Relaxed crystal structures

MgGa2SiAs4 (I-42m), relaxed in r2SCANh:
{"group": "I-42m", "cell": {"a": 5.758, "c": 11.082}, "sites": [["Mg", "2a", 0, 0, 0], ["Ga", "4d", 0, 0.5, 0.25], ["Si", "2b", 0, 0, 0.5], ["As", "8i", 0.2338, 0.2338, 0.3749]]}

Mg8Ga16Si7CAs32 (I-42m), relaxed in r2SCANh:
{"group": "I-42m", "cell": {"a": 11.49, "c": 21.941}, "sites": [["Mg", "4d", 0, 0.5, 0.25], ["Mg", "4e", 0, 0, 0.25], ["Mg", "8i", 0.2465, 0.2465, 0.499], ["Ga", "16j", 0.0006, 0.2506, 0.8749], ["Ga", "16j", 0.0028, 0.2436, 0.6215], ["Si", "2a", 0, 0, 0], ["Si", "4c", 0, 0.5, 0], ["Si", "8i", 0.2486, 0.2486, 0.2511], ["C", "2b", 0, 0, 0.5], ["As", "8i", 0.1032, 0.1032, 0.4458], ["As", "8i", 0.1179, 0.1179, 0.9376], ["As", "8i", 0.1328, 0.1328, 0.1874], ["As", "8i", 0.1337, 0.1337, 0.6883], ["As", "16j", 0.1169, 0.382, 0.0619], ["As", "16j", 0.13, 0.363, 0.3148]]}

CaMg7Ga16Si8As32 (I-42m), relaxed in r2SCANh:
{"group": "I-42m", "cell": {"a": 11.573, "c": 22.147}, "sites": [["Ca", "2a", 0, 0, 0], ["Mg", "2b", 0, 0, 0.5], ["Mg", "4c", 0, 0.5, 0], ["Mg", "8i", 0.2496, 0.2496, 0.2505], ["Ga", "16j", 0.0002, 0.2526, 0.1257], ["Ga", "16j", 0.0006, 0.2494, 0.6252], ["Si", "4d", 0, 0.5, 0.25], ["Si", "4e", 0, 0, 0.2495], ["Si", "8i", 0.2464, 0.2464, 0.4991], ["As", "8i", 0.1169, 0.1169, 0.187], ["As", "8i", 0.1171, 0.1171, 0.6883], ["As", "8i", 0.13, 0.13, 0.4369], ["As", "8i", 0.1424, 0.1424, 0.9333], ["As", "16j", 0.1155, 0.3829, 0.3122], ["As", "16j", 0.1327, 0.366, 0.5621]]}

Mg8Ga16Si8SbAs31 (Cm), relaxed in r2SCANh:
{"group": "Cm", "cell": {"a": 16.32, "b": 16.329, "c": 13.783, "beta": 126.2}, "sites": [["Mg", "2a", 0, 0, 0], ["Mg", "2a", 0.0011, 0, 0.5012], ["Mg", "2a", 0.4955, 0, 0.5119], ["Mg", "2a", 0.4999, 0, 0.0009], ["Mg", "4b", 0.2495, 0.2504, 0.4999], ["Mg", "4b", 0.2492, 0.2513, 0.9985], ["Ga", "4b", 0.0022, 0.1256, 0.7521], ["Ga", "4b", 0.2494, 0.1254, 0.2495], ["Ga", "4b", 0.2503, 0.1251, 0.7501], ["Ga", "4b", 0.2496, 0.3748, 0.2502], ["Ga", "4b", 0.2509, 0.3751, 0.7507], ["Ga", "4b", 0.4953, 0.1312, 0.2437], ["Ga", "4b", 0.4993, 0.3763, 0.25], ["Ga", "4b", 0.4995, 0.1256, 0.7509], ["Si", "2a", 0.2485, 0, 0.4993], ["Si", "2a", 0.2497, 0, 0.9996], ["Si", "2a", 0.7492, 0, 0.9998], ["Si", "2a", 0.7587, 0, 0.5068], ["Si", "4b", 0.0003, 0.2491, 0.9997], ["Si", "4b", 0.4996, 0.2506, 0.5], ["Sb", "2a", 0.5669, 0, 0.3766], ["As", "2a", 0.0699, 0, 0.3752], ["As", "2a", 0.071, 0, 0.8753], ["As", "2a", 0.3017, 0, 0.3736], ["As", "2a", 0.3044, 0, 0.8748], ["As", "2a", 0.57, 0, 0.8748], ["As", "2a", 0.8043, 0, 0.8753], ["As", "2a", 0.8064, 0, 0.3751], ["As", "4b", 0.0538, 0.2478, 0.3747], ["As", "4b", 0.0548, 0.2502, 0.8757], ["As", "4b", 0.0622, 0.1328, 0.1254], ["As", "4b", 0.0618, 0.3657, 0.1236], ["As", "4b", 0.0631, 0.133, 0.6256], ["As", "4b", 0.0636, 0.3649, 0.6278], ["As", "4b", 0.309, 0.1181, 0.1216], ["As", "4b", 0.3121, 0.1169, 0.6244], ["As", "4b", 0.312, 0.3835, 0.1249], ["As", "4b", 0.316, 0.3823, 0.6281], ["As", "4b", 0.3204, 0.25, 0.3751], ["As", "4b", 0.3212, 0.2501, 0.875]]}

Mg7ZnGa16Si8As32 (I-42m), relaxed in r2SCANh:
{"group": "I-42m", "cell": {"a": 11.474, "c": 22.2}, "sites": [["Mg", "2a", 0, 0, 0], ["Mg", "4c", 0, 0.5, 0], ["Mg", "8i", 0.2497, 0.2497, 0.2499], ["Zn", "2b", 0, 0, 0.5], ["Ga", "16j", 0.0001, 0.2484, 0.6245], ["Ga", "16j", 0.0004, 0.2503, 0.8751], ["Si", "4d", 0, 0.5, 0.25], ["Si", "4e", 0, 0, 0.2498], ["Si", "8i", 0.2478, 0.2478, 0.5006], ["As", "8i", 0.1168, 0.1168, 0.1871], ["As", "8i", 0.117, 0.117, 0.6877], ["As", "8i", 0.1278, 0.1278, 0.4397], ["As", "8i", 0.1349, 0.1349, 0.9379], ["As", "16j", 0.1167, 0.3822, 0.3127], ["As", "16j", 0.1326, 0.3668, 0.5627]]}

Mg8Ga16Si8As31P (Cm), relaxed in r2SCANh:
{"group": "Cm", "cell": {"a": 16.269, "b": 16.257, "c": 13.735, "beta": 126.27}, "sites": [["Mg", "2a", 0, 0, 0], ["Mg", "2a", 0.0005, 0, 0.5], ["Mg", "2a", 0.4936, 0, 0.4956], ["Mg", "2a", 0.5005, 0, 0.0005], ["Mg", "4b", 0.2504, 0.2502, 0.5006], ["Mg", "4b", 0.2508, 0.2494, 0.0012], ["Ga", "4b", 0.0002, 0.1249, 0.2504], ["Ga", "4b", 0.0004, 0.3752, 0.2508], ["Ga", "4b", 0.0007, 0.125, 0.7505], ["Ga", "4b", 0.0006, 0.375, 0.7502], ["Ga", "4b", 0.2502, 0.3744, 0.2505], ["Ga", "4b", 0.25, 0.3752, 0.7502], ["Ga", "4b", 0.2514, 0.1219, 0.2538], ["Ga", "4b", 0.2506, 0.1247, 0.7496], ["Si", "2a", 0.2506, 0, 0.0007], ["Si", "2a", 0.2514, 0, 0.4971], ["Si", "2a", 0.7502, 0, 0.0006], ["Si", "2a", 0.7501, 0, 0.5007], ["Si", "4b", 0.0004, 0.2503, 0.5005], ["Si", "4b", 0.0008, 0.2496, 0.0007], ["As", "2a", 0.0712, 0, 0.8756], ["As", "2a", 0.072, 0, 0.3755], ["As", "2a", 0.305, 0, 0.8754], ["As", "2a", 0.5705, 0, 0.3762], ["As", "2a", 0.5709, 0, 0.8754], ["As", "2a", 0.8045, 0, 0.3754], ["As", "2a", 0.8047, 0, 0.8756], ["As", "4b", 0.0548, 0.25, 0.3755], ["As", "4b", 0.0551, 0.25, 0.8755], ["As", "4b", 0.0623, 0.3678, 0.6244], ["As", "4b", 0.0631, 0.1332, 0.6253], ["As", "4b", 0.0628, 0.3668, 0.1255], ["As", "4b", 0.0635, 0.1326, 0.1263], ["As", "4b", 0.3129, 0.1164, 0.1272], ["As", "4b", 0.3133, 0.1165, 0.6241], ["As", "4b", 0.3129, 0.3829, 0.1256], ["As", "4b", 0.3132, 0.3831, 0.6259], ["As", "4b", 0.321, 0.249, 0.3756], ["As", "4b", 0.3211, 0.2499, 0.8753], ["P", "2a", 0.3019, 0, 0.3747]]}

Mg7BeGa16Si8As32 (I-42m), relaxed in r2SCANh:
{"group": "I-42m", "cell": {"a": 11.439, "c": 22.19}, "sites": [["Mg", "2a", 0, 0, 0], ["Mg", "4c", 0, 0.5, 0], ["Mg", "8i", 0.2493, 0.2493, 0.2496], ["Be", "2b", 0, 0, 0.5], ["Ga", "16j", 0, 0.246, 0.3764], ["Ga", "16j", 0.001, 0.2506, 0.8753], ["Si", "4d", 0, 0.5, 0.25], ["Si", "4e", 0, 0, 0.2495], ["Si", "8i", 0.245, 0.245, 0.501], ["As", "8i", 0.1166, 0.1166, 0.1865], ["As", "8i", 0.117, 0.117, 0.6881], ["As", "8i", 0.1208, 0.1208, 0.4429], ["As", "8i", 0.1371, 0.1371, 0.9383], ["As", "16j", 0.1163, 0.3809, 0.3132], ["As", "16j", 0.1321, 0.3665, 0.5629]]}

Mg8Ga15AlSi8As32 (I-4), relaxed in r2SCANh:
{"group": "I-4", "cell": {"a": 11.513, "c": 22.186}, "sites": [["Mg", "8g", 0.0002, 0.2502, 0.125], ["Mg", "8g", 0.0006, 0.2505, 0.6253], ["Ga", "2a", 0, 0, 0], ["Ga", "2b", 0, 0, 0.5], ["Ga", "2c", 0, 0.5, 0.25], ["Ga", "4e", 0, 0, 0.25], ["Ga", "4f", 0, 0.5, 0.5], ["Ga", "8g", 0.2496, 0.75, 0.25], ["Ga", "8g", 0.2499, 0.75, 0.5], ["Al", "2d", 0, 0.5, 0.75], ["Si", "8g", 0.0001, 0.2498, 0.375], ["Si", "8g", 0, 0.7503, 0.8751], ["As", "8g", 0.1161, 0.6339, 0.8121], ["As", "8g", 0.1171, 0.133, 0.3125], ["As", "8g", 0.1169, 0.1328, 0.8126], ["As", "8g", 0.1169, 0.3668, 0.4375], ["As", "8g", 0.117, 0.367, 0.9374], ["As", "8g", 0.1166, 0.6332, 0.3125], ["As", "8g", 0.117, 0.8671, 0.4375], ["As", "8g", 0.1169, 0.867, 0.9376]]}
